Relaxed surfaces of S5Te4 (C2)

Miller indices refer to the conventional cell with roughly a = 7.4 Å, b = 4.4 Å, c = 15.3 Å, beta = 90.5°. A slab's termination, or an adsorbate's site, needn't be the most stable one. Unless it was free, the lattice is the bulk crystal's, which may come from another functional.

A (110) slab (15 S and 12 Te atoms), relaxed in r2SCAN+rVV10 with the first 9 atoms held:
27
Lattice="4.3422 0 0 -0.3827 15.2181 0 0 0 23.7955" pbc="T T F"
S 2.345 5.387 11.035
S 2.154 9.735 10.986
S 2.07 15.171 10.991
Te 0.745 3.612 11.775
S 0.925 8.271 11.789
Te 0.465 13.431 11.764
S 2.177 6.816 12.529
Te 2.48 1.652 12.81
Te 2.209 11.472 12.786
S 0.191 0.027 7.02
S -0.174 9.846 6.968
S 0.177 5.457 7.174
S 3.041 8.344 7.806
Te 2.602 13.492 7.828
Te 2.94 3.65 7.9
S -0.017 6.929 8.603
Te 0.329 1.671 8.816
Te -0.007 11.523 8.769
S -0.044 9.644 14.938
S -0.055 15.114 14.889
S 0.173 5.349 15.016
Te 2.928 3.559 15.726
Te 2.687 13.373 15.725
S 3.086 8.197 15.818
S -0.024 6.734 16.555
Te 0.08 11.395 16.635
Te 0.303 1.578 16.658

A (100) slab (15 S and 12 Te atoms), relaxed in r2SCAN+rVV10:
27
Lattice="4.5135 0 0 0 15.2229 0 0 0 23.6877" pbc="T T F"
Te 3.969 3.402 7.147
Te 3.975 13.257 7.133
S 4.018 8.1 7.37
S 0.826 9.554 7.969
S 0.832 5.174 8.097
S 0.874 14.987 8.053
S 4.025 6.619 8.804
Te 3.871 1.463 9.108
Te 3.88 11.285 9.056
Te 1.582 13.191 10.834
Te 1.611 3.367 10.893
S 1.747 8.021 11.126
S 3.088 9.461 11.777
S 3.089 14.895 11.844
S 3.088 5.107 11.91
S 1.747 6.547 12.562
Te 1.611 11.201 12.795
Te 1.582 1.377 12.853
Te 3.88 3.283 14.632
Te 3.871 13.105 14.58
S 4.025 7.948 14.884
S 0.832 9.394 15.591
S 0.874 14.804 15.635
S 0.826 5.014 15.719
S 4.018 6.468 16.318
Te 3.969 11.166 16.541
Te 3.975 1.311 16.555

A (11-1) slab (30 S and 24 Te atoms), relaxed in r2SCAN+rVV10 with the first 24 atoms held:
54
Lattice="8.6845 0 0 1.6137 15.6417 0 0 0 25.5136" pbc="T T F"
S 2.177 7.75 10.822
S 6.519 7.75 10.822
Te 0.745 4.459 10.881
Te 5.087 4.459 10.881
S 2.453 0.719 11.023
S 6.795 0.719 11.023
Te 2.462 14.866 12.201
Te 6.804 14.866 12.201
Te 2.48 2.815 12.367
Te 6.823 2.815 12.367
S 4.151 11.092 12.358
S 8.493 11.092 12.358
S 4.341 6.89 13.478
S 8.684 6.89 13.478
S 2.921 9.871 13.498
S 7.263 9.871 13.498
Te 4.205 13.219 13.674
Te 8.547 13.219 13.674
Te 2.742 5.352 14.632
Te 7.084 5.352 14.632
S 4.173 8.644 14.573
S 8.515 8.644 14.573
S 4.45 1.613 14.774
S 8.792 1.613 14.774
S 6.037 15.419 7.095
S 1.877 15.339 7.21
Te 6.716 2.932 7.258
Te 4.514 1.86 8.42
Te 4.624 13.928 8.405
Te 8.944 13.872 8.375
Te 0.202 1.772 8.458
S 1.963 10.183 8.543
S 6.307 10.187 8.529
S 6.687 5.989 9.742
S 5.214 8.924 9.723
S 9.548 8.912 9.722
S 2.349 5.99 9.752
Te 1.982 12.282 9.846
Te 6.38 12.284 9.841
Te 2.855 0.138 16.015
Te 7.19 0.171 16.017
Te 4.447 3.686 16.068
Te 8.774 3.687 16.089
S 6.279 12.018 16.242
S 1.743 12.026 16.293
S 6.402 7.775 17.324
S 4.95 10.739 17.25
Te 1.883 14.17 17.434
Te 6.195 14.121 17.463
S 1.571 7.833 17.551
S 9.208 10.915 17.553
Te 8.252 6.823 18.464
S 5.909 9.488 18.511
S 1.742 9.613 18.577

A (111) slab (15 S and 12 Te atoms), relaxed in r2SCAN+rVV10 with the first 9 atoms held:
27
Lattice="4.3422 0 0 1.9631 15.7561 0 0 0 24.8943" pbc="T T F"
S 2.345 4.453 10.854
Te 0.745 2.55 11.137
Te 2.48 0.397 11.661
S 2.154 8.681 11.87
S 0.925 7.064 12.291
S 2.177 5.473 12.652
S 2.07 13.95 13.205
Te 4.808 12.074 13.529
Te 2.209 9.924 14.04
S 4.834 5.773 7.148
Te 3.32 3.885 7.487
S 4.385 10.069 7.957
S 3.219 8.419 8.293
Te 0.565 1.851 8.388
S 4.452 6.88 8.867
S 4.3 15.048 9.419
Te 2.691 13.159 9.77
Te 4.478 11.08 10.24
S 4.248 3.579 14.587
Te 2.719 1.585 14.684
Te 2.253 15.063 15.37
S 3.998 7.772 15.62
S 2.664 6.19 15.971
S 3.832 4.55 16.357
S 3.819 13.24 16.748
Te 2.287 11.402 17.055
Te 3.954 9.178 17.6
